Relaxed point defects in YBi3O6 (R-3)

Each is one defect in a periodic cell, named by the atoms that it adds and removes. Nearby atoms may have rearranged, and its site needn't be the most stable one. Unless it was free, the lattice is the bulk crystal's, which may come from another functional.

One interstitial S atom (Bi18O36SY6, charge +4), loosely relaxed in r2SCAN:
61
Lattice="5.1894 -8.9883 0 -5.1894 -8.9883 0 0 0 -11.1256" pbc="T T T"
Y -5.059 -8.831 -11.086
O -1.364 -13.385 -10.524
O 1.795 -12.479 -10.353
O -0.817 -9.812 -10.353
O -3.38 -7.639 -10.216
Bi 1.591 -4.278 -10
O 3.447 -8.832 -9.853
Bi 1.043 -8.274 -9.913
Bi -2.32 -5.387 -9.667
Y -0.127 -11.895 -9.385
O -4.348 -10.312 -9.279
Bi -2.144 -8.765 -8.955
Bi -0.935 -15.331 -8.858
Bi 3.326 -10.767 -8.902
O -0.653 -7.204 -8.869
O -0.509 -4.441 -8.885
O 2.113 -5.889 -8.59
O 1.228 -10.25 -8.464
O -2.46 -11.451 -8.267
O 0.009 -13.592 -7.966
S -3.907 -11.002 -7.951
Y 0.191 -5.816 -7.268
O -3.741 -9.853 -6.953
O 3.668 -10.199 -6.863
O -0.522 -16.108 -6.847
Bi 0.734 -14.478 -6.006
Bi 1.591 -9.998 -5.976
O -1.563 -5.731 -5.865
O 0.665 -7.609 -5.834
O 1.297 -4.705 -5.569
Y 4.999 -9.018 -5.505
Bi -2.58 -11.846 -5.2
O 1.825 -12.115 -5.081
Bi -1.328 -8.122 -5.148
Bi -1.192 -3.756 -5.058
Bi 2.561 -6.414 -5.024
O -0.938 -13.583 -4.943
O -0.606 -10.241 -4.876
O 3.02 -9.095 -4.378
O 0.691 -16.277 -4.336
O 0.744 -1.735 -4.291
Y 0.154 -12.027 -3.622
O -2.122 -11.962 -3.066
O -1.145 -7.737 -3.085
O 2.038 -6.367 -2.995
O -0.965 -4.297 -3.028
Bi -3.748 -6.93 -2.392
O 0.949 -13.629 -2.26
Bi 2.606 -8.92 -2.258
Bi 0.917 -2.213 -2.255
O 1.065 -10.55 -2.183
Y 0.001 -6.088 -1.997
Bi -0.963 -9.532 -1.58
O -3.524 -9.282 -1.608
Bi -1.633 -14.227 -1.536
O 4.2 -10.248 -1.453
Bi 2.623 -12.499 -1.363
O -0.521 -16.166 -1.321
O 0.391 -8.044 -0.899
O 1.613 -5.603 -0.514
O -1.59 -5.352 -0.521

One interstitial S atom (Bi18O36SY6, charge -1, atomic moments summing to 0.8 μB), loosely relaxed in r2SCAN:
61
Lattice="5.1894 -8.9883 0 -5.1894 -8.9883 0 0 0 -11.1256" pbc="T T T"
O 1.872 -12.268 -10.453
O -1.293 -13.497 -10.407
O -0.715 -10.073 -10.363
O 3.255 -8.813 -10.04
Bi -2.432 -5.768 -9.838
Bi 1.595 -4.116 -9.787
O 0.825 -16.288 -9.722
Bi 0.829 -8.31 -9.68
O 0.7 -1.485 -9.734
Y -0.019 -11.964 -9.273
O -0.562 -4.543 -9.209
Bi 3.463 -10.78 -8.977
O 1.652 -6.152 -8.975
Bi -2.729 -9.522 -8.822
O -1.126 -7.334 -8.817
Bi -0.966 -15.532 -8.719
O 1.297 -10.356 -8.239
O -1.897 -11.41 -8.116
O 0.002 -13.737 -7.888
S -2.244 -4.18 -7.552
Y -0.003 -5.964 -7.388
O 3.724 -9.932 -6.957
O -3.381 -9.621 -6.72
O -0.415 -16.143 -6.624
O 1.063 -7.76 -6.375
Bi 1.69 -9.821 -6.109
O 1.316 -4.716 -6.091
Bi 0.862 -14.417 -5.986
Bi -2.51 -11.528 -5.938
Y 0.02 -0.07 -5.505
O -1.148 -5.904 -5.304
Bi 2.566 -6.269 -5.163
O -0.799 -10.424 -5.014
Bi -1.595 -8.036 -5.015
Bi -1.057 -3.761 -4.989
O -0.827 -13.6 -4.926
O 1.998 -12.57 -4.56
O 3.249 -8.912 -4.383
O -3.702 -7.671 -4.437
O 0.924 -1.823 -4.34
Y 0.064 -11.962 -3.629
O 1.908 -6.366 -3.127
O -1.147 -7.731 -2.98
O -0.374 -4.06 -2.931
O -1.836 -12.03 -2.367
Bi 2.787 -8.747 -2.318
Bi -3.568 -6.948 -2.29
Bi 0.954 -2.43 -2.301
O 1.163 -10.539 -2.208
O 0.619 -13.473 -1.943
Y 0.045 -6.045 -1.944
O -0.485 -16.408 -1.717
O 4.253 -10.265 -1.598
Bi -1.564 -13.997 -1.421
Bi 2.431 -12.372 -1.371
Bi -0.928 -9.542 -1.363
O -3.172 -8.788 -1.137
O -1.937 -5.639 -0.87
O 1.315 -4.658 -0.701
O 0.359 -7.873 -0.646
Y 0.038 -17.849 -0.027

One interstitial S atom (Bi18O36SY6, charge +1, atomic moments summing to 0.8 μB), loosely relaxed in r2SCAN:
61
Lattice="5.1894 -8.9883 0 -5.1894 -8.9883 0 0 0 -11.1256" pbc="T T T"
O 1.741 -12.49 -10.553
O -1.479 -13.191 -10.43
O -0.733 -9.906 -10.318
O 0.826 -15.993 -10.049
Bi -2.637 -5.733 -9.924
O 3.539 -8.488 -9.801
Bi 1.667 -3.991 -9.791
O -4.424 -10.291 -9.716
Bi 0.681 -8.236 -9.72
Y -0.012 -11.885 -9.294
Bi 3.497 -10.532 -9.015
O -1.028 -7.077 -8.901
O 1.714 -5.943 -8.876
Bi -0.986 -15.484 -8.773
Bi -2.703 -9.521 -8.732
O 1.34 -10.229 -8.352
O -1.969 -11.462 -8.179
O 0.396 -13.667 -7.992
O -0.539 -3.98 -7.909
S -2.14 -4.081 -7.786
Y 0.204 -6.076 -7.197
O 3.729 -10.015 -6.964
O -0.32 -16.21 -6.8
O -3.406 -9.698 -6.673
O 1.152 -7.847 -6.268
Bi 0.969 -14.492 -6.057
Bi 1.702 -9.896 -6.087
Bi -2.604 -11.606 -5.88
O 1.462 -4.889 -5.83
Y 0.008 -0.122 -5.514
O -1.243 -5.911 -5.397
Bi -1.598 -8.141 -5.057
O -0.768 -13.689 -5.045
Bi 2.755 -6.314 -4.996
Bi -1.132 -3.805 -4.984
O -0.955 -10.447 -4.9
O 1.942 -12.653 -4.584
O -3.693 -7.778 -4.464
O 3.217 -9.228 -4.386
O 0.907 -1.941 -4.379
Y -0.018 -12.062 -3.665
O -1.06 -7.8 -3.049
O 2.008 -6.264 -2.991
O -0.461 -4.102 -2.963
O -2.04 -12.323 -2.591
Bi -3.627 -6.913 -2.401
Bi 2.732 -8.918 -2.336
Bi 0.977 -2.576 -2.327
O 1.135 -10.634 -2.232
O 0.512 -13.534 -2.013
Y 0.035 -6.069 -1.969
O -0.468 -16.518 -1.932
Bi 2.353 -12.416 -1.454
Bi -1.671 -14.114 -1.424
O 4.12 -10.324 -1.402
Bi -0.995 -9.486 -1.418
O -3.126 -8.71 -1.191
O -1.958 -5.714 -0.821
O 0.341 -7.908 -0.729
O 1.246 -4.64 -0.709
Y -5.086 -8.828 -0.14

One interstitial S atom (Bi18O36SY6, charge +3, atomic moments summing to 0.7 μB), loosely relaxed in r2SCAN:
61
Lattice="5.1894 -8.9883 0 -5.1894 -8.9883 0 0 0 -11.1256" pbc="T T T"
O -1.37 -13.227 -10.458
O 1.827 -12.529 -10.525
O -0.59 -10.01 -10.372
Bi -2.555 -5.828 -9.961
O 0.987 -16.167 -9.927
Bi 0.772 -8.406 -9.777
Bi 1.795 -3.953 -9.778
O 3.596 -8.575 -9.678
O 0.736 -1.371 -9.556
Y 0.078 -11.94 -9.267
Bi 3.622 -10.587 -8.975
O -0.899 -7.21 -8.997
O 1.898 -5.871 -8.753
Bi -0.919 -15.525 -8.737
Bi -2.66 -9.482 -8.738
O -1.891 -11.459 -8.153
O 1.39 -10.37 -8.233
O -0.52 -4.064 -8.082
O 0.446 -13.72 -7.932
S -1.987 -4.265 -7.665
Y 0.289 -6.211 -7.36
O 3.841 -10.289 -6.837
O -0.569 -16.145 -6.687
O -3.251 -9.49 -6.67
O -1.955 -5.486 -6.733
Bi 1.776 -10.073 -6.056
Bi -2.593 -11.665 -5.994
O 1.006 -7.739 -6.019
Bi 0.667 -14.231 -5.892
Y -5.161 -9.021 -5.556
O 0.914 -4.894 -5.619
O -1.146 -13.293 -5.192
O 1.509 -12.185 -5.235
Bi -1.638 -8.24 -5.106
Bi 2.52 -6.504 -4.957
O -1.196 -10.326 -4.864
Bi -0.674 -3.62 -4.928
O 3.295 -8.837 -4.357
O 0.679 -2.049 -4.441
O -3.648 -7.98 -4.339
Y -0.098 -11.904 -3.654
O -1.116 -7.712 -3.07
O 2 -6.487 -2.894
O -0.376 -4.135 -2.91
O -1.994 -12.183 -2.439
O 1.161 -10.647 -2.256
Bi 2.831 -8.797 -2.26
Bi -3.544 -7.043 -2.35
O 0.548 -13.517 -2.207
Bi 0.998 -2.591 -2.136
Y 0.05 -6.092 -1.883
O -0.472 -16.529 -1.755
Bi -1.517 -14.061 -1.436
Bi 2.383 -12.367 -1.442
Bi -0.932 -9.508 -1.438
O 4.153 -10.415 -1.285
O -3.106 -8.852 -1.149
O -1.973 -5.806 -0.862
O 0.425 -7.944 -0.721
O 1.234 -4.486 -0.714
Y -5.045 -8.881 -0.066

One interstitial Ni atom (Bi18NiO36Y6, charge +2), loosely relaxed in r2SCAN:
61
Lattice="5.1894 -8.9883 0 -5.1894 -8.9883 0 0 0 -11.1256" pbc="T T T"
O 0.65 -15.727 -10.412
O 1.901 -12.631 -10.44
O -0.305 -10.109 -10.394
O -1.478 -13.304 -10.343
Bi -2.701 -5.605 -9.818
Bi 0.999 -8.415 -9.689
Bi 1.537 -4.078 -9.696
O 0.644 -1.251 -9.377
Y 0.102 -11.991 -9.266
O 3.916 -8.525 -9.238
Bi -0.926 -15.308 -8.882
Bi -2.318 -9.485 -8.933
O 1.556 -6.075 -8.909
Bi 3.653 -11.116 -8.83
O -0.764 -4.228 -8.646
O -0.689 -7.901 -8.46
O 0.796 -13.88 -8.155
Ni -4.934 -8.845 -8.161
O -1.687 -11.338 -8.081
O 1.487 -10.63 -8.14
Y -0.131 -6.013 -7.407
O -0.137 -16.366 -7.003
O -3.461 -9.28 -7.042
O 3.881 -10.57 -6.697
Bi 0.984 -14.469 -6.016
Bi -2.588 -11.562 -6.005
Bi 1.797 -10.11 -6.019
O -1.947 -5.617 -6.012
O 0.99 -4.68 -5.91
O 0.555 -7.454 -5.687
Y -5.122 -9.022 -5.374
O -1.328 -13.247 -5.199
O 1.728 -12.147 -5.157
O -0.902 -10.352 -5.093
Bi 2.355 -6.093 -5.051
Bi -1.135 -3.75 -5.109
Bi -1.382 -8.151 -5.048
O -4.184 -7.265 -4.392
O -3.984 -10.589 -4.294
O 3.347 -9.309 -4.297
Y -0.101 -11.991 -3.745
O -1.115 -4.329 -3.065
O -0.997 -7.746 -3.015
O 1.857 -5.824 -3.04
O 0.697 -13.677 -2.431
O 0.912 -10.513 -2.364
Bi 2.671 -8.854 -2.355
O -1.908 -11.951 -2.288
Bi -3.894 -6.855 -2.326
Bi 1.149 -2.271 -2.278
Y -0.101 -5.995 -1.898
O -0.712 -16.49 -1.777
Bi 2.494 -12.5 -1.508
Bi -1.81 -13.97 -1.392
Bi -0.82 -9.487 -1.398
O -3.495 -9.439 -1.299
O 3.837 -10.238 -1.186
O -1.987 -5.5 -0.755
O 1.268 -4.656 -0.617
O 0.293 -7.767 -0.534
Y -0.021 -17.832 -0.021

One interstitial Ni atom (Bi18NiO36Y6, charge +4), loosely relaxed in r2SCAN:
61
Lattice="5.1894 -8.9883 0 -5.1894 -8.9883 0 0 0 -11.1256" pbc="T T T"
O -1.433 -13.276 -10.463
O 1.848 -12.6 -10.461
O -0.378 -10.09 -10.456
Bi 0.883 -8.446 -9.778
Bi -2.547 -5.519 -9.783
Bi 1.712 -4.032 -9.775
Y 0.012 -11.99 -9.306
O 3.734 -8.773 -9.289
O -4.222 -7.836 -9.289
O 0.567 -1.41 -9.296
Bi -0.964 -15.443 -8.876
Bi 3.496 -11.124 -8.871
Bi -2.461 -9.419 -8.854
O -0.805 -7.662 -8.687
O 1.868 -5.912 -8.709
O -1.015 -4.458 -8.693
O 0.589 -13.861 -8.126
O -1.909 -11.588 -8.127
O 1.346 -10.545 -8.137
Ni -5.164 -9.002 -8.129
Y 0.018 -5.998 -7.399
O -0.562 -16.52 -7.027
O 4.238 -10.245 -7.024
O -3.607 -9.229 -7.015
Bi 0.989 -14.21 -6.011
Bi -2.41 -11.739 -6.012
Bi 1.454 -10.023 -6.017
O 0.63 -7.588 -5.802
O -1.667 -5.739 -5.806
O 1.107 -4.666 -5.835
O -1.024 -13.332 -5.3
O 1.715 -12.217 -5.315
O -0.617 -10.403 -5.325
Y -5.176 -8.996 -5.275
Bi -1.563 -7.878 -5.082
Bi 2.437 -6.433 -5.081
Bi -0.821 -3.691 -5.091
O 3.228 -8.749 -4.294
O -3.975 -7.406 -4.302
O 0.773 -1.848 -4.299
Y 0.015 -11.977 -3.712
O -1.145 -7.604 -3.037
O 1.987 -6.199 -3.042
O -0.781 -4.174 -3.045
O 0.887 -13.636 -2.458
O -1.876 -11.924 -2.477
O 1.013 -10.378 -2.465
Bi 2.657 -8.78 -2.254
Bi -3.717 -6.902 -2.257
Bi 1.103 -2.312 -2.26
Y 0.014 -5.988 -1.942
Bi -1.704 -13.988 -1.508
Bi 2.603 -12.478 -1.499
Bi -0.862 -9.49 -1.499
O -3.455 -9.339 -1.377
O -0.516 -16.29 -1.332
O 3.999 -10.296 -1.321
O 0.342 -7.829 -0.675
O -1.758 -5.376 -0.685
O 1.435 -4.757 -0.69
Y -5.167 -8.995 -0.029

One interstitial Ni atom (Bi18NiO36Y6), loosely relaxed in r2SCAN:
61
Lattice="5.1894 -8.9883 0 -5.1894 -8.9883 0 0 0 -11.1256" pbc="T T T"
Y 0.031 -0.127 -11.107
O 1.809 -12.349 -10.585
O -1.399 -13.199 -10.412
O -0.467 -9.989 -10.36
O -3.887 -10.675 -10.086
Bi -2.618 -5.874 -9.882
O -3.954 -7.779 -9.753
O 3.512 -8.567 -9.723
Bi 0.903 -8.327 -9.72
Bi 1.776 -3.9 -9.691
Y 0.084 -11.942 -9.265
O -0.881 -7.042 -9.093
Bi -2.57 -9.47 -8.861
Bi -1.023 -15.692 -8.839
Bi 3.437 -11.101 -8.744
O 2.031 -6.177 -8.51
O -1.925 -11.627 -8.187
O 1.355 -10.396 -8.162
O 0.83 -13.598 -7.899
O -0.666 -3.992 -7.888
Ni -2.478 -4.365 -7.802
Y 0.129 -5.988 -7.359
O -3.49 -9.66 -6.867
O -0.512 -16.14 -6.794
O 3.719 -10.306 -6.756
Bi -2.6 -11.508 -6.014
Bi 0.835 -14.43 -5.858
Bi 1.673 -10.055 -5.926
O 0.538 -7.705 -5.931
O -1.629 -5.801 -5.793
O 1.118 -4.752 -5.694
Y 5.157 -9.038 -5.566
O 1.705 -12.189 -5.117
O -0.896 -10.415 -5.141
Bi -1.437 -8 -5.069
Bi -0.882 -3.773 -5.127
O -1.054 -13.589 -5.012
Bi 2.55 -6.252 -5.042
O 3.235 -8.972 -4.356
O 0.845 -1.842 -4.434
O -4.176 -7.486 -4.345
Y -0.057 -11.973 -3.705
O -0.565 -4.189 -3.06
O -0.959 -7.64 -3.03
O 2.093 -6.186 -2.978
O -1.888 -11.925 -2.381
O 0.929 -10.414 -2.383
O 0.676 -13.562 -2.254
Bi 2.765 -8.761 -2.291
Bi -3.795 -7.106 -2.317
Bi 1.016 -2.322 -2.345
Y 0.104 -5.945 -1.895
O -3.549 -9.221 -1.683
O -0.578 -16.465 -1.498
Bi 2.503 -12.494 -1.46
Bi -1.649 -13.911 -1.426
O 4.031 -10.372 -1.432
Bi -0.801 -9.471 -1.439
O 0.562 -7.852 -0.688
O -1.713 -5.384 -0.7
O 1.416 -4.567 -0.655

One interstitial Ni atom (Bi18NiO36Y6, charge -2), loosely relaxed in r2SCAN:
61
Lattice="5.1894 -8.9883 0 -5.1894 -8.9883 0 0 0 -11.1256" pbc="T T T"
O 1.736 -12.438 -10.491
O -0.635 -10.003 -10.47
O -1.335 -13.418 -10.437
O 3.357 -8.714 -9.996
Bi 0.694 -8.358 -9.752
O -4.149 -7.375 -9.788
Bi -2.424 -5.605 -9.663
Bi 1.602 -3.938 -9.638
O 0.609 -1.42 -9.558
Y -0.094 -11.949 -9.292
Bi 3.342 -10.71 -9.092
Bi -0.904 -15.494 -8.861
Bi -2.781 -9.413 -8.78
O -0.969 -7.195 -8.85
O -0.68 -4.325 -8.84
O 1.932 -5.841 -8.593
O -2.073 -11.48 -8.331
O 1.206 -10.392 -8.264
O 0.226 -13.754 -8.007
Ni -0.099 -2.967 -7.423
Y 0.14 -5.832 -7.282
O 3.849 -10.219 -7.037
O -0.506 -16.175 -6.807
O -3.274 -9.356 -6.713
Bi -3.151 -11.762 -6.144
Bi 0.827 -14.523 -5.993
Bi 1.58 -9.979 -5.983
O 0.652 -7.673 -6.019
O -1.583 -5.72 -5.789
Y -0.016 -0.08 -5.601
O 1.271 -4.906 -5.49
O 1.649 -12.175 -5.291
Bi -1.359 -8.079 -5.15
Bi -1.156 -3.697 -5.114
Bi 2.621 -6.428 -4.961
O -0.876 -13.829 -4.838
O -0.355 -10.058 -4.759
O 3.217 -9.098 -4.354
O -4.113 -7.49 -4.415
O 0.78 -1.782 -4.334
Y -0.052 -12.01 -3.757
O -1.18 -7.557 -3.072
O -0.438 -4.125 -2.978
O 2.006 -6.495 -2.924
Bi -3.675 -7.008 -2.388
O 0.833 -13.602 -2.308
O -1.752 -11.946 -2.263
Bi 2.775 -8.857 -2.278
Bi 0.876 -2.448 -2.316
O 1.202 -10.73 -2.233
Y 0.025 -6.032 -1.888
O -0.527 -16.491 -1.688
O 4.266 -10.36 -1.476
Bi -0.946 -9.561 -1.516
Bi -1.683 -13.962 -1.393
Bi 2.434 -12.45 -1.398
O -3.218 -9.094 -1.324
O 0.408 -7.908 -0.717
O 1.405 -4.703 -0.723
O -1.794 -5.634 -0.562
Y -5.064 -8.878 -0.038

One interstitial Ni atom (Bi18NiO36Y6, charge -4), loosely relaxed in r2SCAN:
61
Lattice="5.1894 -8.9883 0 -5.1894 -8.9883 0 0 0 -11.1256" pbc="T T T"
O -1.591 -12.568 -10.668
O 3.127 -8.416 -10.748
O -3.868 -7.226 -10.579
O 0.677 -2.073 -10.612
O 1.693 -12.573 -10.491
O -0.231 -10.073 -10.366
Bi 0.909 -8.311 -9.75
Bi -2.571 -5.666 -9.774
Bi 1.68 -3.721 -9.703
Bi -1.148 -15.599 -9.371
Y -0.063 -11.954 -9.16
O -0.763 -6.971 -9.139
Bi 3.563 -11.04 -8.767
O 2.063 -6.235 -8.53
O 0.214 -14.026 -8.281
Bi -3.448 -8.536 -8.256
O -0.766 -3.938 -8.162
O -1.973 -11.737 -7.988
O 1.479 -10.863 -7.927
Ni 4.424 -8.614 -7.866
Y 0.158 -5.86 -7.405
O 3.934 -10.155 -6.747
O -0.715 -16.27 -6.336
Bi 0.901 -14.822 -6.345
O -3.379 -9.63 -6.328
O 0.59 -7.651 -6.049
Bi -2.465 -11.6 -5.94
Bi 1.662 -9.99 -5.849
O -1.522 -5.823 -5.779
O 1.244 -4.646 -5.841
O -0.527 -10.566 -5.216
O -0.942 -13.681 -5.095
Bi -1.406 -7.938 -5.122
Bi 2.62 -6.25 -5.054
Bi -0.969 -3.726 -5.064
Y 0.004 -0.072 -5.071
O 2.037 -11.958 -4.834
O -3.843 -7.423 -4.348
O 3.157 -8.839 -4.244
O 0.539 -2.01 -4.208
Y 0.082 -12.203 -3.772
O -0.921 -7.682 -3.057
O -0.822 -4.346 -3.042
O 2.081 -6.1 -2.901
O -1.819 -12.081 -2.491
O 0.889 -13.714 -2.296
O 0.912 -10.665 -2.19
Bi -3.635 -7.05 -2.248
Bi 2.775 -8.67 -2.114
Bi 0.9 -2.377 -2.131
Y 0.044 -6.024 -1.872
O -0.502 -16.524 -1.845
O -3.542 -9.347 -1.736
O 4.107 -10.342 -1.58
Bi 2.48 -12.471 -1.393
Bi -1.725 -13.915 -1.348
Bi -0.795 -9.692 -1.319
O 0.39 -7.899 -0.666
O -1.722 -5.394 -0.596
O 1.419 -4.835 -0.529
Y -5.108 -9.042 -0.038

One interstitial Ni atom (Bi18NiO36Y6, charge -3, atomic moments summing to 0.9 μB), loosely relaxed in r2SCAN:
61
Lattice="5.1894 -8.9883 0 -5.1894 -8.9883 0 0 0 -11.1256" pbc="T T T"
O -1.307 -13.376 -10.457
O -0.66 -10.014 -10.463
O 1.749 -12.388 -10.417
O -4.084 -10.507 -9.979
Bi 0.959 -8.469 -9.881
O 3.653 -8.428 -9.823
O -3.798 -7.553 -9.825
Bi 1.6 -3.814 -9.666
Bi -2.404 -5.705 -9.614
Bi 3.005 -10.609 -9.277
Y -0.111 -11.973 -9.212
Bi -2.579 -9.324 -8.858
O -1.019 -7.233 -8.86
Bi -0.982 -15.431 -8.791
O -0.52 -4.412 -8.771
O -2.09 -11.605 -8.304
O 2.184 -5.746 -8.284
O 1.057 -10.494 -7.957
O 0.341 -13.676 -7.899
Ni -0.439 -2.855 -7.575
Y 0.185 -6.054 -7.382
O 3.764 -10.218 -7.027
O -0.593 -16.128 -6.768
O -3.38 -9.449 -6.786
Bi -3.262 -11.703 -6.301
O 0.645 -7.824 -6.051
O -1.618 -5.859 -5.962
Bi 0.85 -14.455 -5.94
Bi 1.578 -10.051 -5.879
Y 5.107 -9.028 -5.65
O 1.005 -4.912 -5.459
O 1.6 -12.312 -5.163
Bi -1.44 -8.121 -5.174
Bi -1.035 -3.873 -5.133
Bi 2.557 -6.4 -5.007
O -0.939 -13.869 -4.753
O -0.427 -10.116 -4.724
O -3.975 -7.623 -4.449
O 0.52 -1.877 -4.439
O 3.299 -8.748 -4.308
Y -0.114 -12.048 -3.742
O -1.201 -7.453 -3.132
O 1.987 -6.494 -2.939
O -0.575 -4.133 -2.925
Bi -3.582 -7.086 -2.443
Bi 0.788 -2.4 -2.351
O 0.696 -13.543 -2.156
O -1.729 -11.818 -2.157
O 1.087 -10.716 -2.185
Bi 2.841 -8.629 -2.24
Y 0.018 -6.008 -1.837
O -0.53 -16.439 -1.655
O -3.335 -9.109 -1.626
Bi -0.858 -9.661 -1.524
Bi -1.64 -13.883 -1.385
Bi 2.36 -12.428 -1.359
O 4.25 -10.361 -1.402
O 0.588 -7.937 -0.799
O 1.381 -4.562 -0.76
O -1.791 -5.658 -0.528
Y -4.975 -8.884 -0.022

One interstitial Ni atom (Bi18NiO36Y6, charge -1, atomic moments summing to 0.8 μB), loosely relaxed in r2SCAN:
61
Lattice="5.1894 -8.9883 0 -5.1894 -8.9883 0 0 0 -11.1256" pbc="T T T"
Y -5.081 -9.161 -11.115
O 1.832 -12.195 -10.648
O -1.43 -13.098 -10.482
O -0.535 -10.044 -10.38
O -3.891 -10.778 -10.189
Bi -3.117 -5.613 -10.138
O -3.89 -7.856 -9.751
Bi 0.978 -8.468 -9.663
Bi 1.752 -3.838 -9.723
O 3.703 -8.71 -9.595
Y 0.043 -11.919 -9.284
Bi -1.036 -15.762 -8.841
Bi -2.487 -9.339 -8.844
Bi 3.487 -11.124 -8.735
O -0.701 -7.765 -8.507
O 1.987 -6.474 -8.503
O 1.387 -10.419 -8.164
O -1.882 -11.676 -8.131
O 0.856 -13.609 -7.985
Ni -2.436 -4.468 -7.941
O -0.629 -4.061 -7.936
Y 0.113 -6.064 -7.369
O -0.44 -16.135 -6.809
O -3.368 -9.555 -6.795
O 3.78 -10.33 -6.738
Bi -2.516 -11.495 -6.035
Bi 0.827 -14.415 -5.914
Bi 1.711 -10.042 -5.907
O -1.612 -5.792 -5.781
O 1.16 -4.736 -5.757
O 0.649 -7.56 -5.651
Y 0.017 -0.04 -5.555
O -0.785 -10.382 -5.2
Bi -0.841 -3.748 -5.176
O -1.003 -13.483 -5.136
Bi -1.425 -7.944 -5.055
O 1.781 -12.089 -5.049
Bi 2.485 -6.281 -5.018
O -4.14 -7.424 -4.365
O 0.807 -1.833 -4.426
O 3.275 -8.949 -4.313
Y -0.068 -11.95 -3.724
O -0.567 -4.138 -3.087
O -1.13 -7.558 -2.99
O 2.014 -6.174 -2.959
O -1.955 -11.986 -2.475
O 0.895 -10.394 -2.352
Bi 1.01 -2.336 -2.361
O 0.618 -13.545 -2.301
Bi 2.77 -8.721 -2.262
Bi -3.788 -7.061 -2.314
Y 0.018 -5.914 -1.859
O -3.548 -9.206 -1.73
Bi 2.485 -12.372 -1.572
O -0.603 -16.498 -1.506
Bi -1.669 -13.912 -1.435
O 3.981 -10.361 -1.411
Bi -0.846 -9.438 -1.396
O -1.821 -5.274 -0.786
O 1.375 -4.558 -0.653
O 0.334 -7.777 -0.612

One interstitial Ni atom (Bi18NiO36Y6, charge +1, atomic moments summing to 1 μB), loosely relaxed in r2SCAN:
61
Lattice="5.1894 -8.9883 0 -5.1894 -8.9883 0 0 0 -11.1256" pbc="T T T"
O 1.877 -12.643 -10.454
O 0.695 -15.762 -10.439
O -1.446 -13.347 -10.357
O -0.331 -10.14 -10.4
Bi -2.704 -5.606 -9.8
Bi 0.96 -8.437 -9.655
Bi 1.556 -4.089 -9.678
O 0.666 -1.381 -9.533
O 3.801 -8.557 -9.403
Y 0.082 -12.012 -9.256
Bi -0.923 -15.393 -8.902
Bi 3.673 -11.089 -8.859
Bi -2.409 -9.52 -8.874
O 1.585 -6.1 -8.873
O -0.725 -4.216 -8.65
O -0.765 -7.859 -8.476
O 0.792 -13.897 -8.158
Ni -4.943 -8.898 -8.171
O -1.751 -11.438 -8.079
O 1.464 -10.633 -8.142
Y -0.126 -6.012 -7.407
O -0.151 -16.311 -6.94
O -3.39 -9.436 -6.896
O 3.898 -10.51 -6.732
Bi 0.935 -14.498 -6.012
Bi -2.576 -11.552 -5.977
Bi 1.802 -10.087 -6.029
O -1.909 -5.634 -5.987
O 1.006 -4.692 -5.898
O 0.565 -7.477 -5.713
Y -5.115 -9.027 -5.38
O -1.231 -13.331 -5.175
O 1.771 -12.092 -5.123
O -0.883 -10.358 -5.076
Bi -1.38 -8.136 -5.056
Bi 2.38 -6.116 -5.064
Bi -1.121 -3.768 -5.109
O -4.13 -7.3 -4.387
O -4.078 -10.65 -4.276
O 3.323 -9.206 -4.33
Y -0.068 -12.005 -3.744
O -1.079 -4.35 -3.069
O -0.991 -7.745 -3.017
O 1.878 -5.883 -3.045
O 0.748 -13.677 -2.425
Bi 2.705 -8.848 -2.353
O -1.889 -11.958 -2.294
O 0.943 -10.53 -2.347
Bi -3.852 -6.889 -2.32
Bi 1.133 -2.263 -2.251
Y -0.073 -6.017 -1.892
O -0.685 -16.487 -1.795
Bi 2.515 -12.524 -1.508
Bi -1.787 -13.975 -1.393
Bi -0.8 -9.513 -1.394
O -3.472 -9.383 -1.382
O 3.942 -10.269 -1.303
O -1.948 -5.507 -0.734
O 1.298 -4.693 -0.611
O 0.326 -7.798 -0.544
Y 0.003 -17.847 -0.033

One interstitial Ni atom (Bi18NiO36Y6, charge +3, atomic moments summing to 1 μB), loosely relaxed in r2SCAN:
61
Lattice="5.1894 -8.9883 0 -5.1894 -8.9883 0 0 0 -11.1256" pbc="T T T"
O 0.62 -15.763 -10.363
O 1.915 -12.663 -10.43
O -0.327 -10.094 -10.351
O -1.513 -13.349 -10.298
Bi -2.703 -5.642 -9.819
Bi 1.035 -8.413 -9.704
Bi 1.512 -4.103 -9.713
Y 0.092 -12.022 -9.288
O 0.655 -1.196 -9.337
O 3.903 -8.545 -9.242
O 1.5 -6.101 -8.955
Bi -0.955 -15.295 -8.886
Bi 3.613 -11.196 -8.906
Bi -2.228 -9.47 -8.947
O -0.806 -4.275 -8.641
O -0.638 -7.975 -8.396
O 0.764 -13.907 -8.165
O 1.556 -10.733 -8.181
O -1.612 -11.28 -8.057
Ni -4.962 -8.887 -8.141
Y -0.127 -6.036 -7.385
O -0.097 -16.438 -7.056
O -3.457 -9.3 -7.039
O 3.94 -10.529 -6.802
Bi 1.872 -10.13 -6.068
Bi 1.026 -14.409 -6.015
Bi -2.568 -11.548 -6.016
O -1.925 -5.565 -6.016
O 0.993 -4.695 -5.899
O 0.586 -7.47 -5.668
Y -5.075 -9.027 -5.329
O -1.319 -13.246 -5.2
O 1.732 -12.167 -5.197
O -0.885 -10.356 -5.09
Bi -1.096 -3.736 -5.103
Bi -1.343 -8.185 -5.041
Bi 2.383 -6.083 -5.045
O 0.974 -16.215 -4.408
O -3.901 -10.564 -4.289
O 3.386 -9.451 -4.307
Y -0.093 -11.988 -3.746
O -1.135 -4.383 -3.081
O -0.946 -7.798 -3.004
O 1.866 -5.793 -3.037
O 0.709 -13.687 -2.448
O 0.918 -10.518 -2.369
Bi 2.66 -8.904 -2.397
O -1.888 -11.982 -2.284
Bi -3.91 -6.853 -2.349
Bi 1.185 -2.29 -2.286
Y -0.101 -6.017 -1.897
O -0.712 -16.503 -1.794
Bi 2.512 -12.526 -1.52
Bi -1.817 -14.006 -1.405
Bi -0.829 -9.494 -1.398
O 3.788 -10.248 -1.167
O -3.482 -9.501 -1.244
O -1.988 -5.528 -0.754
O 1.266 -4.662 -0.63
O 0.303 -7.782 -0.526
Y -0.047 -17.842 -0.05
